Relaxed structures from a DFT study of gaseous GeFCl3; name: trichlorofluorogermane

They can include metastable forms and fragments. An ion may have rearranged or come apart. Learned potentials proposed many of the starting structures.

The neutral form of GeFCl3 (3 Cl, 1 F and 1 Ge atoms, singlet), relaxed in ωB97X-D3(BJ):
5
pbc="F F F"
Ge -0.041 -0.012 0.004
F -1.679 -0.497 0.135
Cl 0.563 0.729 1.873
Cl 0.071 1.479 -1.472
Cl 1.086 -1.699 -0.541

The cation of GeFCl3 (3 Cl, 1 F and 1 Ge atoms, charge +1, doublet), relaxed in ωB97X-D3(BJ):
5
pbc="F F F"
Ge -0.229 0.095 -0.146
F -1.77 -0.516 0.128
Cl 0.82 0.375 1.729
Cl -0.05 1.55 -1.567
Cl 1.23 -1.505 -0.143

The anion of GeFCl3 (3 Cl, 1 F and 1 Ge atoms, charge -1, doublet), relaxed in ωB97X-D3(BJ):
5
pbc="F F F"
Ge 0.106 -0.067 -0.253
F -1.512 -0.236 0.424
Cl 1.15 0.853 1.478
Cl -0.416 1.786 -1.596
Cl 0.671 -2.336 -0.052
